Relaxed structures: amorphous Sn45Mg26In18Ga11 oxide

A learned potential made each cell by melting and quenching, and DFT then relaxed it at 0 K.

A cell of the glass, with its volume free (Ga5In7Mg10O62Sn17), relaxed in r2SCAN+rVV10:
101
Lattice="10.8172 0 0 0 10.8172 0 0 0 10.8172" pbc="T T T"
Mg 5.751 4.117 0.044
O 2.896 9.533 0.21
O 3.785 4.484 0.389
O 0.466 4.408 0.479
O 8.204 3.842 0.632
Ga 4.861 9.411 0.62
O 0.575 10.665 0.817
Mg 8.352 8.427 0.889
In 1.095 8.466 0.959
Sn 7.379 2.051 1.063
O 10.101 7.482 1.135
Sn 2.482 0.545 1.157
O 2.443 6.891 1.21
O 6.68 9.36 1.164
O 4.466 0.353 1.661
O 2.214 2.59 1.664
O 5.964 3.378 1.997
Mg 7.651 4.961 2.226
O 7.755 6.883 2.314
Sn 0.618 4.124 2.431
In 3.937 3.963 2.54
O 4.523 8.623 2.563
O 4.963 5.9 2.854
O 8.665 9.108 2.941
O 7.799 1.58 2.966
O 9.79 5.152 3.015
Sn 6.538 8.337 2.976
O 2.268 0.034 3.105
In 3.06 7.042 3.15
Sn 9.738 7.279 3.12
O 2.186 4.952 3.222
O 0.95 8.11 3.205
Sn 4.302 10.443 3.62
O 0.05 2.679 3.691
Mg 6.251 2.641 3.992
O 6.365 10.088 3.989
O 7.234 4.469 4.134
Sn 8.432 10.76 4.104
Ga 1.239 9.719 4.22
In 9.028 3.588 4.545
O 10.411 10.546 4.547
O 4.763 1.29 4.554
O 4.601 3.772 4.565
Sn 5.438 5.641 4.826
O 3.157 9.247 4.806
O 6.479 7.442 4.883
O 3.585 6.616 5.087
O 9.456 7.192 5.067
O 8.665 1.617 5.358
Ga 0.778 2.647 5.435
O 10.422 4.016 5.986
O 1.008 9.058 6.02
O 8.311 9.815 5.951
Sn 4.379 2.399 6.18
O 6.469 2.728 6.179
O 2.43 2.841 6.2
Sn 2.633 7.867 6.298
Sn 7.867 7.864 6.369
O 0.382 1.234 6.557
In 10.25 5.967 6.66
O 5.253 5.415 6.764
Sn 10.34 10.16 6.755
O 1.425 6.418 6.944
O 8.113 5.959 6.98
Sn 7.908 1.617 7.198
O 3.776 0.775 7.485
O 9.622 8.198 7.553
In 6.841 4.445 7.665
O 3.52 8.764 7.757
Mg 5.155 9.72 7.76
O 6.458 0.512 7.973
In 1.764 1.663 8.047
O 6.614 8.354 7.993
O 4.761 3.106 8.128
O 9.138 0.306 8.158
Mg 3.961 4.904 8.186
O 8.328 3.176 8.365
O 0.873 10.48 8.623
O 2.115 3.933 8.702
Mg 1.379 5.922 8.842
O 10.234 5.585 8.89
O 3.197 6.386 9.102
Mg 2.247 9.125 9.143
Sn 4.862 1.333 9.159
O 5.893 5.318 9.359
Ga 6.332 7.119 9.421
Sn 9.749 7.493 9.465
Mg 7.449 10.294 9.493
O 0.894 7.799 9.709
O 0.26 2.215 9.763
O 5.281 10.244 9.769
Mg 9.613 3.863 9.878
Sn 10.27 0.336 9.995
O 2.973 1.532 10.111
O 9.207 9.372 10.143
O 7.973 7.068 10.232
O 5.995 2.253 10.449
Sn 2.04 3.362 10.569
O 8.421 0.874 10.708
Ga 3.692 6.408 10.81
O 5.118 7.577 10.767

A cell of the glass, with its volume free (Ga3In7Mg10O61Sn18), relaxed in r2SCAN+rVV10:
99
Lattice="10.8068 0 0 0 10.8068 0 0 0 10.8068" pbc="T T T"
O 4.761 7.501 0.149
O 0.444 1.051 0.347
Sn 0.755 5.255 0.343
In 4.514 5.381 0.263
Sn 1.984 2.218 0.644
O 7.36 8.517 0.631
Mg 5.664 2.124 0.766
Sn 8.086 4.205 0.86
O 10.147 9.578 0.993
O 6.034 4.093 1.336
O 2.396 8.672 1.272
Sn 9.587 0.747 1.544
O 1.711 3.924 1.606
O 10.765 6.585 1.557
O 5.172 9.666 1.692
Mg 0.604 8.436 1.929
O 8.814 2.665 2.132
In 4.08 7.802 2.163
O 2.613 1.105 2.309
O 4.067 5.716 2.269
Sn 7.228 8.947 2.526
O 8.014 0.01 2.567
O 8.224 5.223 2.57
O 5.752 1.498 2.708
Sn 4.331 0.119 3.031
Mg 9.687 6.456 3.142
O 10.688 0.288 3.19
In 5.911 5.129 3.169
Mg 2.835 4.425 3.271
O 6.086 7.352 3.343
O 8.926 8.268 3.435
Ga 8.729 3.683 3.842
O 0.771 8.48 3.974
O 3.675 8.729 3.999
Sn 1.453 1.193 4.083
O 1.909 5.928 4.083
O 6.083 9.953 4.105
Sn 7.24 0.922 4.242
O 1.489 3.13 4.251
O 4.534 4.003 4.252
O 3.26 0.521 4.711
O 9.698 5.14 4.733
Sn 10.061 9.559 4.676
O 7.119 4.297 4.753
O 8.739 2.146 4.873
Sn 2.232 7.615 5.146
Sn 5.431 8.274 5.123
O 8.43 10.426 5.383
O 5.807 1.566 5.5
In 0.876 4.715 5.48
O 0.425 0.363 5.644
Sn 5.475 3.503 5.941
O 4.106 7.022 5.938
O 7.218 7.714 5.943
In 8.023 5.783 6.005
Mg 4.395 0.512 6.269
O 1.173 6.506 6.516
O 9.8 8.435 6.474
O 2.277 9.069 6.634
Mg 9.508 1.103 6.715
O 5.144 9.564 6.682
O 3.649 4.009 6.779
O 6.103 5.283 6.92
O 0.624 3.476 7.137
Mg 1.509 10.722 7.225
Sn 7.996 9.005 7.332
Mg 4.213 5.771 7.52
O 7.882 0.106 7.686
O 3.132 1.055 7.73
Ga 3.823 8.722 7.659
O 6.309 2.727 7.802
O 8.626 5.087 7.872
In 0.265 7.523 8.018
In 2.498 3.032 8.081
O 10.708 0.143 8.192
O 9.094 2.408 8.214
O 3.314 7.178 8.469
Sn 10.219 3.957 8.7
Sn 6.781 4.488 8.714
O 6.714 8.283 8.763
Sn 7.536 1.404 9.099
O 9.292 8.404 9.083
O 4.865 4.781 9.202
O 0.172 5.786 9.215
Mg 4.177 0.707 9.392
O 3.917 9.602 9.379
O 1.128 8.776 9.458
O 1.366 3.346 9.757
Sn 10.383 10.108 9.905
Ga 7.888 7.519 10.012
O 5.982 0.585 10.105
O 7.214 3.056 10.238
Sn 2.846 8.011 10.243
O 7.52 5.723 10.293
Mg 5.735 9.299 10.432
O 8.769 0.543 10.48
O 3.795 2.097 10.698
O 9.884 4.057 10.781
O 2.501 6.061 10.764

A cell of the glass, with its volume free (Ga5In7Mg10O62Sn17), relaxed in r2SCAN+rVV10:
101
Lattice="10.7453 0 0 0 10.7453 0 0 0 10.7453" pbc="T T T"
Sn 4.298 2.325 0.131
O 8.869 0.42 0.161
O 2.456 5.645 0.176
Sn 6.901 7.236 0.198
Sn 7.278 1.662 0.753
O 0.904 10.554 0.841
O 2.565 8.453 0.949
O 8.444 8.39 1.015
Sn 3.779 6.849 1.059
O 10.221 4.912 1.17
O 0.123 7.469 1.185
Sn 10.329 1.308 1.322
O 5.86 3.074 1.348
O 7.541 5.722 1.325
O 3.772 0.575 1.37
Mg 1.425 4.294 1.416
O 5.527 7.984 1.53
Ga 5.099 9.878 1.487
O 3.165 3.191 1.616
O 6.654 0.089 2.034
O 8.687 2.302 2
Sn 9.342 6.474 2.149
Sn 0.883 8.975 2.259
O 0.772 2.342 2.562
Sn 2.623 1.576 2.795
O 4.292 5.958 2.798
O 10.045 10.575 2.824
Mg 4.983 3.751 3.037
In 8.254 9.555 3.037
O 1.565 4.977 3.281
O 7.609 7.632 3.437
O 4.752 9.494 3.36
Mg 5.629 7.415 3.517
O 10.115 8.012 3.534
O 1.848 10.494 3.522
Mg 8.362 3.349 3.59
O 4.407 1.9 3.724
O 9.224 5.18 3.73
O 2.073 7.914 3.666
Mg 5.659 0.392 4.097
Mg 0.5 3.654 4.23
O 6.57 3.454 4.267
Sn 2.88 5.965 4.349
Mg 0.095 0.69 4.551
O 9.684 2.323 4.691
Sn 3.211 9.374 4.661
O 1.879 2.11 4.785
O 7.318 10.392 4.758
O 3.96 4.265 4.979
O 6.153 6.114 4.993
In 8.234 6.422 5.065
O 4.162 7.594 5.183
In 0.295 7.921 5.35
O 4.084 0.172 5.636
Sn 3.654 2.184 5.636
O 9.992 9.939 5.793
Sn 5.938 4.325 5.948
O 1.689 6.397 5.913
O 0.114 4.237 6.042
O 1.843 9.089 6.205
Ga 5.503 7.206 6.535
Sn 9.535 2.859 6.632
Sn 8.018 10.502 6.585
O 7.919 4.723 6.668
O 9.849 6.763 6.75
O 5.142 2.657 6.847
O 7.353 7.647 6.802
O 7.92 1.78 6.953
O 0.381 1.432 7.212
O 5.14 5.579 7.385
Sn 0.756 5.465 7.472
O 6.291 10.679 7.625
Ga 2.828 8.407 7.696
In 0.336 10.138 7.691
Ga 8.272 6.308 7.797
O 4.664 8.354 7.772
O 2.196 4.121 8.038
Mg 6.33 1.85 8.251
O 9.034 10.317 8.275
O 10.051 3.544 8.405
O 2.245 6.872 8.507
O 2.265 9.946 8.517
In 1.197 2.469 8.837
In 3.73 5.262 8.941
Ga 5.648 9.539 8.851
O 10.617 5.81 9.259
O 0.02 8.71 9.383
O 7.896 5.869 9.528
O 7.17 8.627 9.516
O 4.933 3.679 9.564
O 2.824 1.577 9.749
Sn 9.041 9.369 10.041
O 5.89 1.177 10.112
O 7.845 3.165 10.16
Sn 9.507 4.308 10.166
Mg 1.014 7.097 10.207
O 5.17 6.208 10.434
O 4.65 9.541 10.378
In 2.656 10.3 10.468
Mg 6.436 4.476 10.642
O 0.214 2.731 10.703

A cell of the glass, with its volume free (Ga4In6Mg10O59Sn17), relaxed in r2SCAN+rVV10:
96
Lattice="10.7217 0 0 0 10.7217 0 0 0 10.7217" pbc="T T T"
O 1.486 3.573 0.234
O 3.786 1.573 0.298
Mg 8.462 2.374 0.256
O 4.63 3.93 0.578
O 4.747 9.752 0.653
O 5.606 6.581 0.837
O 2.69 7.071 0.844
O 8.688 7.021 0.899
O 2.096 10.458 0.946
Mg 8.831 5.075 0.959
O 10.117 9.874 1.132
O 7.572 0.846 1.322
Sn 2.933 3.225 1.443
O 10.011 2.027 1.613
O 7.574 3.798 1.605
Sn 1.12 6.026 1.618
Sn 6.607 9.853 1.631
Ga 1.04 9.442 2.133
In 3.734 0.173 2.212
In 4.176 7.595 2.152
O 10.2 5.155 2.313
O 0.427 7.707 2.41
Sn 9.289 0.351 2.561
Mg 6.931 2.229 2.608
O 2.266 4.734 2.709
Mg 6.255 5.088 2.725
Mg 9.231 7.366 2.876
O 3.085 2.072 3.038
O 5.57 8.817 3.017
O 8.142 9.353 3.018
O 5.498 0.864 3.071
O 2.836 9.23 3.082
In 9.976 3.28 3.229
O 4.542 5.966 3.439
O 0.275 10.513 3.514
O 7.507 6.431 3.6
O 8.424 1.688 3.879
O 6.028 3.43 3.862
Mg 6.908 8.265 4.281
Sn 4.585 2.155 4.471
Sn 3.027 5.394 4.632
O 0.441 2.499 4.819
O 2.382 7.282 4.79
O 8.975 4.211 4.855
O 9.722 7.213 4.935
In 3.028 9.273 5.135
Mg 0.505 0.564 5.258
Mg 7.478 2.864 5.327
O 3.714 0.554 5.488
O 3.707 3.695 5.496
O 1.102 5.173 5.51
Sn 8.13 5.968 5.493
Sn 0.703 7.207 5.894
O 5.82 1.99 6.133
O 7.242 7.634 6.102
O 1.188 9.253 6.17
Sn 10.496 3.676 6.263
O 4.715 9.024 6.394
O 6.726 4.591 6.467
O 4.208 6.085 6.46
Ga 4.899 4.376 6.809
Sn 5.304 0.214 6.873
O 10.606 0.805 7.025
O 8.631 2.646 7.007
O 9.277 5.297 7.126
O 7.242 10.507 7.165
Mg 7.805 8.604 7.677
Sn 4.522 7.545 7.796
Sn 8.843 0.839 7.912
O 0.925 6.875 7.86
Mg 0.714 9.962 8.042
O 0.555 3.838 8.112
In 7.681 4.063 8.342
O 4.517 3.784 8.509
O 9.354 9.661 8.48
O 4.715 0.604 8.741
O 6.155 8.079 8.714
Sn 10.34 5.624 8.815
O 3.176 8.785 8.781
O 1.876 0.659 8.907
O 8.846 7.218 9.04
O 3.586 6.314 9.158
O 6.479 5.431 9.408
In 0.748 2.266 9.533
O 7.016 2.37 9.49
O 9.568 1.509 9.627
Sn 5.088 2.374 9.738
Ga 2.035 7.383 9.665
O 0.807 8.803 9.766
O 9.132 4.386 9.881
Sn 3.237 10.421 9.987
Ga 4.778 5.415 10.213
Sn 7.103 7.163 10.282
Sn 9.608 8.745 10.324
O 0.672 6.175 10.389
O 7.528 9.129 10.699

A cell of the glass, with its volume free (Ga4In8Mg10O62Sn17), relaxed in r2SCAN+rVV10:
101
Lattice="10.878 0 0 0 10.878 0 0 0 10.878" pbc="T T T"
O 9.883 1.324 0.022
O 2.34 1.774 0.071
O 5.805 8.073 0.144
O 7.356 3.113 0.515
O 2.876 6.772 0.506
O 7.498 0.526 0.611
Mg 7.789 7.767 0.604
In 9.471 10.37 0.939
Ga 4.515 7.188 1.09
Mg 5.796 9.969 1.113
O 2.683 4.218 1.397
O 3.679 9.925 1.479
O 5.525 5.546 1.562
O 10.736 5.73 1.576
O 10.085 8.647 1.762
Mg 1.857 5.907 1.973
In 2.282 2.287 2.072
Sn 7.48 1.832 2.21
O 7.168 8.64 2.236
O 9.049 3.019 2.553
Mg 4.328 4.416 2.781
O 6.162 0.198 2.904
O 4.161 2.479 2.887
O 1.823 7.612 2.855
O 4.546 7.616 2.928
O 8.858 0.364 2.963
Sn 9.723 4.848 2.987
O 1.048 1.096 3.07
Mg 6.331 6.718 3.248
Sn 3.128 9.12 3.272
O 8.093 5.807 3.526
Sn 0.056 8.205 3.458
Mg 10.19 1.801 3.602
O 0.238 3.633 3.741
O 2.731 5.14 3.818
Sn 7.711 9.685 3.802
O 6.609 2.653 3.872
Sn 5.052 1.289 4.19
O 1.252 9.61 4.225
O 3.49 0.076 4.31
O 5.439 5.159 4.377
O 10.533 6.314 4.391
O 9.329 8.675 4.583
O 6.887 7.835 4.88
Sn 1.533 0.571 5.013
Sn 1.404 4.326 5.128
In 3.891 6.393 5.151
O 3.588 8.455 5.182
Sn 8.634 6.81 5.261
O 10.514 1.165 5.434
O 2.266 2.522 5.486
O 7.217 10.51 5.543
Sn 6.387 3.816 5.67
O 5.267 1.981 6.081
O 8.134 2.745 6.224
O 2.103 5.784 6.293
O 7.554 5.37 6.353
Mg 6.267 8.812 6.407
In 8.808 0.676 6.521
O 10.798 4.474 6.621
O 2.048 10.639 6.789
O 4.666 4.353 6.866
O 9.513 6.99 7.093
Sn 3.254 9.004 7.111
In 3.422 2.65 7.217
O 4.561 7.26 7.161
Ga 9.376 3.54 7.348
O 5.083 9.934 7.399
O 9.705 9.886 7.413
Sn 0.524 6.303 7.467
O 1.446 8.093 7.618
Mg 0.629 9.87 7.915
Ga 4.425 5.67 8.146
O 7.124 8.217 8.129
In 7.832 6.229 8.339
Sn 5.644 0.762 8.433
O 9.772 1.986 8.385
O 7.636 0.205 8.478
O 1.839 3.05 8.534
O 3.758 1.19 8.57
Ga 8.479 9.377 8.632
O 6.624 2.506 8.828
O 8.896 4.502 8.836
O 2.787 5.602 8.956
O 5.957 5.821 9.149
Mg 5.374 8.695 9.233
O 3.342 8.857 9.207
O 0.282 6.517 9.425
O 1.07 10.751 9.582
Sn 0.602 1.828 9.679
Mg 2.119 7.355 9.718
Sn 8.142 1.781 9.895
O 5.305 10.581 10.131
O 4.573 3.744 10.173
Sn 2.613 4.004 10.255
In 3.147 10.737 10.325
O 8.777 9.016 10.357
In 10.011 5.21 10.547
O 0.523 3.668 10.609
Sn 6.245 4.659 10.767
O 8.009 5.926 10.839

A cell of the glass, with its volume free (Ga4In6Mg10O61Sn18), relaxed in r2SCAN+rVV10:
99
Lattice="10.5914 0 0 0 10.5914 0 0 0 10.5914" pbc="T T T"
O 9.857 2.722 0.022
Sn 3.492 3.869 0.215
O 1.833 2.758 0.428
O 5.003 8.047 0.467
O 2.332 9.383 0.492
O 7.576 4.784 0.556
O 6.999 2.238 0.808
O 8.089 7.806 0.993
O 5.01 0.189 1.099
O 2.543 5.57 1.17
Mg 8.98 5.935 1.292
Sn 6.541 9.072 1.251
O 0.314 0.36 1.527
Mg 4.284 6.53 1.505
O 4.52 3.037 1.73
Mg 9.54 9.114 1.654
Sn 0.371 2.527 1.775
Mg 6.343 3.957 1.818
O 0.449 7.527 1.972
O 0.024 4.514 2.246
Mg 7.605 1.505 2.497
In 1.746 9.365 2.525
O 7.959 10.101 2.471
Sn 4.204 1.246 2.659
O 5.452 5.453 2.814
Sn 1.425 5.864 2.852
O 1.955 1.839 3.021
O 3.017 7.431 2.995
O 9.468 2.058 3.149
O 5.978 8.289 3.128
O 8.392 5.735 3.172
O 3.462 10.101 3.439
O 7.09 3.213 3.523
O 6.019 0.777 3.621
O 10.44 9.426 3.662
O 2.544 4.668 4.074
Ga 6.936 6.488 4.064
Ga 9.971 0.581 4.197
O 4.161 2.524 4.288
Sn 8.766 4.025 4.293
Sn 7.037 9.73 4.314
Sn 4.483 4.718 4.443
Sn 4.198 8.27 4.39
O 0.722 6.613 4.64
O 8.045 7.986 4.839
Sn 2.182 2.445 4.908
Mg 6.06 2.228 5.009
O 0.024 3.977 4.951
O 5.203 6.562 5.085
O 8.448 0.242 5.204
Sn 9.992 7.996 5.206
O 0.497 1.365 5.407
O 7.762 5.384 5.585
O 5.661 9.071 5.609
O 3.073 8.935 5.872
O 5.295 3.81 6.021
O 7.977 2.76 6.092
Sn 0.97 5.118 6.296
O 0.344 9.311 6.326
O 2.853 1.122 6.486
O 5.947 1.084 6.539
O 2.302 3.607 6.469
O 2.66 6.204 6.784
In 4.421 10.331 6.835
Sn 6.948 4.257 7.035
O 10.387 6.881 7.003
Sn 0.923 0.495 7.166
Sn 7.874 0.917 7.158
Mg 6.439 7.8 7.246
In 1.793 8.044 7.241
O 7.437 9.547 7.481
O 10.558 4.476 7.881
O 5.801 5.71 7.883
Mg 3.131 2.593 7.995
O 9.659 0.458 8.071
O 4.645 7.964 8.178
Sn 3.882 5.965 8.45
O 1.969 9.771 8.433
Ga 9.416 5.874 8.454
O 7.956 7.131 8.588
O 1.379 1.756 8.69
O 8.037 4.506 8.673
O 7.266 2.03 8.798
O 4.589 10.587 8.927
O 2.674 4.395 8.989
In 8.581 9.086 9.11
O 2.512 7.305 9.283
Mg 0.704 3.525 9.415
O 4.492 2.599 9.505
Mg 6.745 5.877 9.733
Sn 3.778 8.972 9.741
Sn 5.844 1.194 10.044
In 0.941 0.254 10.132
Ga 8.134 3.214 10.167
O 10.136 5.916 10.183
O 10.285 9.072 10.249
O 7.149 10.152 10.268
O 4.793 5.46 10.363
In 0.952 7.325 10.564
